Relaxed point defects in Si2CN4 (Aea2)

Each is one defect in a periodic cell, named by the atoms that it adds and removes. Nearby atoms may have rearranged, and its site needn't be the most stable one. Unless it was free, the lattice is the bulk crystal's, which may come from another functional.

Si in place of one N atom (C12N47Si25, charge -1), loosely relaxed in r2SCAN:
84
Lattice="10.9378 0 0 5.4689 -6.9626 -7.2748 5.4689 6.9626 -7.2748" pbc="T T T"
C 16.391 0.036 -14.354
C 11.004 -0.338 -14.165
N 19.372 -1.196 -11.862
N 13.859 -1.131 -11.871
C 13.688 0.063 -11.868
C 19.021 -0.043 -11.844
N 13.547 1.259 -11.781
N 18.613 1.092 -11.743
Si 7.685 -4.147 -9.714
Si 13.169 -4.126 -9.712
Si 10.432 -2.804 -9.734
Si 15.897 -2.824 -9.703
Si 16.948 2.798 -9.727
Si 11.476 2.868 -9.726
Si 8.716 4.118 -9.719
Si 14.232 4.164 -9.701
N 10.756 -1.158 -9.52
C 10.937 0.035 -9.548
C 16.418 -0.009 -9.472
N 11.116 1.228 -9.508
N 16.23 -1.195 -9.444
N 16.601 1.179 -9.432
N 17.129 -3.761 -8.963
N 11.661 -3.735 -8.959
N 8.926 -3.191 -8.976
N 14.383 -3.178 -8.951
N 7.516 3.149 -8.952
N 12.984 3.222 -8.96
N 15.716 3.704 -8.959
N 10.24 3.802 -8.958
Si 5.949 -4.147 -7.257
Si 11.487 -4.112 -7.289
Si 8.743 -2.832 -7.3
Si 14.204 -2.77 -7.282
Si 7.724 2.758 -7.285
Si 13.149 2.853 -7.29
Si 15.975 3.975 -7.281
Si 10.397 4.176 -7.288
N 11.052 -5.729 -7.067
N 8.324 -1.211 -7.055
N 13.613 -1.185 -7.122
C 8.325 -0.008 -7.099
C 13.571 0.019 -7.097
N 8.348 1.199 -7.089
N 13.5 1.222 -7.02
N 5.804 5.434 -6.98
N 10.782 5.801 -7.039
N 15.762 -2.91 -6.563
N 7.531 -3.784 -6.549
N 13.006 -3.795 -6.528
N 10.269 -3.141 -6.541
N 6.164 2.868 -6.544
N 11.637 3.229 -6.538
N 8.878 3.822 -6.536
N 14.41 3.78 -6.548
Si 15.705 -5.845 -6.446
Si 13.116 -4.213 -4.857
Si 7.669 -4.098 -4.868
Si 4.9 -2.777 -4.856
Si 10.411 -2.779 -4.861
Si 11.484 2.861 -4.863
Si 14.25 4.139 -4.873
Si 8.745 4.202 -4.862
Si 6.052 2.747 -4.834
N 10.789 -1.149 -4.627
C 10.943 0.045 -4.64
N 11.094 1.24 -4.601
N 5.058 -1.148 -4.407
C 5.428 -0.004 -4.436
N 5.785 1.146 -4.377
N 6.182 -3.662 -4.103
N 11.622 -3.741 -4.109
N 3.424 -3.289 -4.102
N 8.893 -3.116 -4.117
N 7.546 3.22 -4.111
N 13.012 3.187 -4.122
N 4.82 3.747 -4.13
N 10.267 3.828 -4.118
N 2.824 -1.221 -2.236
C 2.707 -0.021 -2.241
C 8.255 0.018 -2.18
N 2.594 1.18 -2.201
N 8.012 1.196 -2.233
N 8.471 -1.167 -2.101

Si in place of one N atom (C12N47Si25, charge -3), loosely relaxed in r2SCAN:
84
Lattice="10.9378 0 0 5.4689 -6.9626 -7.2748 5.4689 6.9626 -7.2748" pbc="T T T"
C 16.416 0.037 -14.368
C 10.654 -0.214 -13.923
Si 20.679 1.008 -13.061
C 19.364 0.02 -12.023
N 13.863 -1.168 -11.902
C 13.692 0.027 -11.878
N 13.543 1.22 -11.776
N 19.117 -1.235 -11.681
N 18.562 1.015 -11.618
Si 16.982 2.778 -9.775
Si 7.672 -4.163 -9.732
Si 13.168 -4.104 -9.72
Si 10.402 -2.792 -9.738
Si 15.939 -2.824 -9.707
Si 11.511 2.865 -9.717
Si 8.743 4.118 -9.727
Si 14.273 4.162 -9.73
N 16.275 -1.188 -9.459
N 10.741 -1.149 -9.456
C 10.948 0.038 -9.498
C 16.404 0.008 -9.466
N 11.176 1.224 -9.441
N 16.48 1.21 -9.367
N 17.117 -3.811 -8.983
N 11.653 -3.723 -8.984
N 8.914 -3.22 -8.972
N 14.395 -3.155 -8.98
N 7.545 3.133 -8.964
N 13.025 3.234 -8.965
N 10.272 3.796 -8.958
N 15.774 3.771 -8.997
Si 11.509 -4.091 -7.303
Si 8.709 -2.883 -7.295
Si 14.239 -2.78 -7.291
Si 7.704 2.779 -7.294
Si 13.203 2.894 -7.283
Si 15.962 4.138 -7.319
Si 10.424 4.172 -7.291
Si 5.881 -4.406 -7.25
N 11.123 -5.736 -7.121
N 8.321 -1.24 -7.058
N 13.756 -1.143 -7.14
C 8.234 -0.039 -7.078
C 13.666 0.057 -7.1
N 5.64 5.685 -7.086
N 8.162 1.168 -7.028
N 13.558 1.259 -7.01
N 10.746 5.809 -7.04
N 12.989 -3.716 -6.554
N 10.254 -3.173 -6.557
N 15.793 -2.989 -6.599
N 6.176 3.071 -6.552
N 14.424 3.854 -6.556
N 7.515 -3.847 -6.546
N 11.671 3.236 -6.548
N 8.915 3.775 -6.543
Si 13.269 -4.348 -4.899
Si 7.686 -4.125 -4.877
Si 4.924 -2.828 -4.894
Si 10.464 -2.833 -4.878
Si 6.024 2.813 -4.86
Si 11.52 2.844 -4.873
Si 8.772 4.164 -4.871
Si 14.207 4.251 -4.849
N 10.777 -1.173 -4.667
C 10.927 0.022 -4.699
N 11.057 1.222 -4.686
C 5.46 0.004 -4.561
N 5.206 -1.171 -4.519
N 5.709 1.188 -4.525
N 13.057 3.083 -4.157
N 11.69 -3.758 -4.145
N 6.212 -3.684 -4.094
N 3.439 -3.198 -4.104
N 8.929 -3.16 -4.134
N 7.55 3.204 -4.127
N 4.818 3.795 -4.131
N 10.288 3.806 -4.127
N 8.456 -1.159 -2.195
C 2.733 -0.03 -2.18
C 8.252 0.03 -2.217
N 2.589 1.166 -2.158
N 8.021 1.213 -2.224
N 2.884 -1.227 -2.137

Si in place of one N atom (C12N47Si25, charge +2, atomic moments summing to 0.5 μB), loosely relaxed in r2SCAN:
84
Lattice="10.9378 0 0 5.4689 -6.9626 -7.2748 5.4689 6.9626 -7.2748" pbc="T T T"
C 16.465 -0.023 -14.323
C 11.144 -0.391 -13.854
Si 11.247 1.21 -12.988
N 12.935 1.139 -12.253
C 13.509 0.018 -12.082
N 19.236 1.208 -11.97
N 19.159 -1.208 -11.882
N 13.948 -1.066 -11.921
C 19.16 -0.007 -11.942
Si 7.685 -4.166 -9.67
Si 13.128 -4.153 -9.734
Si 15.873 -2.888 -9.704
Si 10.409 -2.796 -9.72
Si 16.966 2.714 -9.726
Si 11.418 2.851 -9.736
Si 14.208 4.109 -9.71
Si 8.69 4.163 -9.703
N 11.058 1.212 -9.622
C 16.472 -0.097 -9.462
C 10.934 0.014 -9.527
N 16.302 -1.288 -9.436
N 10.825 -1.18 -9.427
N 16.645 1.094 -9.428
N 11.615 -3.801 -8.982
N 14.355 -3.214 -8.969
N 8.885 -3.124 -8.974
N 7.509 3.147 -8.959
N 12.934 3.195 -8.985
N 15.695 3.636 -8.979
N 10.216 3.802 -8.968
N 17.072 -3.87 -8.911
Si 11.496 -4.171 -7.304
Si 14.143 -2.759 -7.326
Si 8.834 -2.715 -7.312
Si 7.673 2.833 -7.279
Si 13.075 2.807 -7.304
Si 15.801 3.91 -7.321
Si 10.396 4.155 -7.288
Si 6.002 -3.913 -7.209
N 13.586 -1.187 -7.168
C 13.566 0.015 -7.134
N 13.539 1.217 -7.051
N 16.248 5.614 -7.132
N 11.164 -5.794 -7.017
N 8.636 -1.081 -7.031
C 8.346 0.084 -7.01
N 10.832 5.747 -6.999
N 8.083 1.254 -6.914
N 13.011 -3.8 -6.557
N 15.689 -2.93 -6.55
N 7.535 -3.541 -6.531
N 10.284 -3.215 -6.537
N 6.14 3.145 -6.528
N 11.572 3.128 -6.539
N 14.304 3.768 -6.539
N 8.853 3.868 -6.547
Si 13.182 -4.165 -4.889
Si 7.657 -3.981 -4.9
Si 10.469 -2.884 -4.863
Si 11.46 2.748 -4.859
Si 8.771 4.143 -4.867
Si 4.865 -2.657 -4.846
Si 5.987 2.879 -4.836
Si 14.143 4.134 -4.848
C 10.961 -0.076 -4.593
N 11.097 1.123 -4.59
N 10.823 -1.275 -4.528
C 5.456 0.091 -4.501
N 5.636 1.276 -4.498
N 5.288 -1.103 -4.423
N 6.109 -3.72 -4.173
N 11.65 -3.907 -4.129
N 8.942 -3.286 -4.096
N 3.384 -3.119 -4.115
N 12.966 3.128 -4.084
N 7.495 3.299 -4.113
N 10.247 3.741 -4.11
N 4.759 3.865 -4.136
C 8.242 -0.02 -2.289
N 8.027 1.165 -2.311
N 8.473 -1.207 -2.22
N 2.797 -1.2 -2.111
C 2.733 0.003 -2.129
N 2.667 1.208 -2.064

Si in place of one N atom (C12N47Si25, charge +4, atomic moments summing to 0.5 μB), loosely relaxed in r2SCAN:
84
Lattice="10.9378 0 0 5.4689 -6.9626 -7.2748 5.4689 6.9626 -7.2748" pbc="T T T"
C 16.493 -0.086 -14.316
C 10.772 -0.307 -13.113
C 13.449 -0.018 -12.059
N 12.865 1.105 -12.125
Si 10.901 1.301 -12.056
N 13.894 -1.107 -11.96
N 19.76 1.312 -11.989
C 19.417 0.087 -11.935
N 19.247 -1.086 -11.847
N 10.983 1.084 -10.21
Si 15.834 -2.798 -9.757
Si 7.665 -4.162 -9.698
Si 13.151 -4.189 -9.742
Si 10.409 -2.922 -9.701
C 10.901 -0.09 -9.73
Si 11.453 2.797 -9.728
Si 16.948 2.795 -9.693
Si 14.194 4.107 -9.723
Si 8.726 4.185 -9.671
N 16.221 -1.186 -9.489
C 16.368 0.01 -9.454
N 10.825 -1.221 -9.422
N 16.508 1.205 -9.361
N 11.63 -3.863 -8.965
N 17.067 -3.755 -8.956
N 8.892 -3.176 -8.963
N 14.339 -3.182 -8.987
N 12.973 3.069 -9.002
N 7.519 3.18 -8.967
N 10.236 3.67 -8.961
N 15.73 3.845 -8.965
Si 11.503 -4.242 -7.276
Si 6.04 -3.725 -7.299
Si 14.118 -2.774 -7.338
Si 8.842 -2.747 -7.299
Si 7.655 2.836 -7.288
Si 13.135 2.79 -7.281
Si 10.433 4.086 -7.282
Si 15.823 4.141 -7.288
N 13.648 -1.192 -7.054
C 13.654 0.014 -7.059
N 10.912 5.678 -7.058
N 8.532 -1.128 -7.034
C 8.243 0.045 -7.027
N 7.958 1.212 -6.97
N 13.657 1.218 -7.006
N 11.151 -5.85 -6.945
N 5.221 5.86 -6.697
N 8.887 3.802 -6.56
N 13.029 -3.845 -6.544
N 7.538 -3.656 -6.55
N 10.297 -3.242 -6.539
N 15.674 -3 -6.535
N 11.606 3.058 -6.544
N 6.145 3.276 -6.54
N 14.298 3.873 -6.546
Si 7.694 -4.118 -4.922
Si 13.252 -4.113 -4.869
Si 10.481 -2.91 -4.86
Si 4.889 -2.601 -4.852
Si 11.456 2.721 -4.857
Si 5.979 2.897 -4.872
Si 8.755 4.121 -4.894
Si 14.136 4.162 -4.849
C 10.965 -0.099 -4.553
C 5.547 0.086 -4.563
N 5.569 1.282 -4.581
N 10.786 -1.296 -4.501
N 5.546 -1.13 -4.484
N 11.145 1.095 -4.541
N 6.036 -3.86 -4.228
N 11.696 -3.94 -4.127
N 8.95 -3.361 -4.096
N 3.408 -3.016 -4.108
N 12.951 3.193 -4.093
N 7.484 3.268 -4.118
N 10.241 3.743 -4.137
N 4.747 3.876 -4.123
N 8.242 -1.261 -2.265
C 8.177 -0.052 -2.304
N 8.102 1.151 -2.298
C 2.761 0.008 -2.099
N 2.508 1.186 -2.122
N 3.019 -1.167 -1.998

Si in place of one N atom (C12N47Si25, charge -2, atomic moments summing to 0.5 μB), loosely relaxed in r2SCAN:
84
Lattice="10.9378 0 0 5.4689 -6.9626 -7.2748 5.4689 6.9626 -7.2748" pbc="T T T"
C 16.363 0.042 -14.334
Si 10.391 0.873 -13.359
C 19.658 0.287 -12.34
N 19.611 -0.99 -12.069
N 13.86 -1.166 -11.856
N 18.795 1.162 -11.884
C 13.694 0.028 -11.819
N 13.563 1.224 -11.696
Si 16.934 2.735 -9.754
Si 7.658 -4.132 -9.73
Si 13.131 -4.132 -9.686
Si 15.902 -2.897 -9.674
Si 10.374 -2.791 -9.704
Si 11.436 2.867 -9.693
Si 8.674 4.137 -9.697
Si 14.212 4.136 -9.705
C 16.486 -0.095 -9.505
C 10.895 0.038 -9.466
N 16.603 1.101 -9.5
N 16.361 -1.293 -9.427
N 10.696 -1.151 -9.403
N 11.107 1.226 -9.438
N 11.617 -3.734 -8.951
N 7.49 3.122 -8.95
N 15.662 3.582 -8.981
N 17.072 -3.913 -8.918
N 8.871 -3.195 -8.936
N 14.36 -3.175 -8.943
N 12.938 3.254 -8.946
N 10.2 3.805 -8.937
N 5.854 5.421 -7.374
Si 11.462 -4.097 -7.277
Si 8.666 -2.88 -7.261
Si 14.187 -2.749 -7.277
Si 7.674 2.748 -7.272
Si 13.143 2.903 -7.273
Si 15.947 3.989 -7.329
Si 10.36 4.179 -7.269
Si 5.848 -4.293 -7.172
N 11.094 -5.734 -7.067
N 13.709 -1.131 -7.132
C 8.217 -0.058 -7.053
C 13.609 0.069 -7.104
N 8.218 1.15 -7.071
N 8.228 -1.262 -6.971
N 13.494 1.267 -7.027
N 10.674 5.818 -7.015
C 5.726 6.602 -7.015
N 14.4 3.813 -6.554
N 7.471 -3.882 -6.525
N 12.962 -3.707 -6.536
N 10.212 -3.166 -6.527
N 15.719 -2.987 -6.534
N 6.131 2.921 -6.514
N 11.621 3.258 -6.529
N 8.857 3.772 -6.513
Si 13.124 -4.184 -4.866
Si 10.379 -2.785 -4.854
Si 11.517 2.892 -4.851
Si 14.261 4.36 -4.896
Si 7.631 -4.152 -4.837
Si 4.889 -2.769 -4.835
Si 5.988 2.795 -4.808
Si 8.725 4.154 -4.838
N 10.726 -1.133 -4.653
C 10.988 0.046 -4.659
N 11.255 1.224 -4.624
N 5.188 -1.152 -4.453
C 5.431 0.024 -4.449
N 5.674 1.199 -4.357
N 6.144 -3.694 -4.074
N 11.605 -3.739 -4.116
N 3.388 -3.169 -4.094
N 8.852 -3.129 -4.122
N 7.511 3.198 -4.087
N 12.999 3.346 -4.106
N 4.791 3.801 -4.098
N 10.231 3.754 -4.09
N 2.662 1.201 -2.366
C 2.728 0 -2.27
N 2.827 -1.198 -2.157
C 8.262 0.011 -2.167
N 8.004 1.191 -2.176
N 8.511 -1.169 -2.128

C in place of one N atom (C13N47Si24, charge -1), loosely relaxed in r2SCAN:
84
Lattice="10.9378 0 0 5.4689 -6.9626 -7.2748 5.4689 6.9626 -7.2748" pbc="T T T"
C 10.933 0.02 -14.347
C 16.412 -0.014 -14.312
N 13.836 1.19 -12.077
C 13.795 -0.009 -11.975
C 19.155 0.02 -11.878
N 19.021 1.217 -11.862
N 13.77 -1.213 -11.824
N 19.283 -1.18 -11.831
C 11.582 2.989 -11.413
Si 13.139 -4.158 -9.715
Si 7.672 -4.129 -9.706
Si 10.417 -2.82 -9.712
Si 15.863 -2.819 -9.713
Si 11.465 2.759 -9.683
Si 16.926 2.829 -9.702
Si 14.176 4.12 -9.712
Si 8.736 4.15 -9.698
N 16.228 -1.186 -9.464
C 16.391 0.008 -9.469
N 10.816 -1.213 -9.444
N 16.558 1.201 -9.412
C 10.977 -0.022 -9.313
N 11.147 1.155 -9.114
N 11.62 -3.815 -8.969
N 17.09 -3.772 -8.969
N 8.895 -3.156 -8.974
N 14.344 -3.17 -8.973
N 7.502 3.183 -8.952
N 15.711 3.805 -8.96
N 12.994 3.152 -8.924
N 10.234 3.763 -8.936
Si 11.473 -4.155 -7.29
Si 5.991 -4.112 -7.279
Si 8.745 -2.825 -7.294
Si 14.18 -2.803 -7.298
Si 7.665 2.823 -7.277
Si 13.152 2.826 -7.257
Si 10.4 4.125 -7.276
Si 15.871 4.163 -7.281
N 5.595 -5.747 -7.07
N 13.729 -1.183 -7.085
C 8.212 0 -7.056
N 11.125 -5.785 -7.02
N 8.406 -1.189 -7.025
C 13.658 0.019 -7.03
N 8.02 1.189 -7.026
N 5.334 5.782 -7.022
N 10.767 5.757 -6.996
N 13.586 1.22 -6.915
N 7.529 -3.785 -6.576
N 15.695 -3.132 -6.574
N 12.98 -3.79 -6.531
N 10.261 -3.184 -6.54
N 6.141 3.168 -6.541
N 11.621 3.161 -6.519
N 8.881 3.788 -6.523
N 14.355 3.83 -6.525
Si 7.687 -4.186 -4.884
Si 4.944 -2.872 -4.857
Si 10.404 -2.83 -4.859
Si 5.982 2.804 -4.863
Si 13.144 -4.121 -4.847
Si 11.461 2.822 -4.847
Si 8.707 4.14 -4.849
Si 14.2 4.162 -4.848
N 5.238 -1.187 -4.665
N 10.818 -1.203 -4.621
C 5.433 -0.004 -4.634
C 10.957 -0.005 -4.622
N 11.099 1.192 -4.562
N 5.62 1.192 -4.546
N 11.612 -3.81 -4.11
N 8.899 -3.173 -4.112
N 3.373 -3.108 -4.11
N 7.5 3.151 -4.113
N 12.98 3.184 -4.108
N 4.783 3.801 -4.114
N 10.237 3.796 -4.114
N 8.329 -1.209 -2.172
C 2.749 0.011 -2.174
C 8.193 -0.013 -2.201
N 2.585 1.206 -2.185
N 8.063 1.187 -2.164
N 2.916 -1.181 -2.1
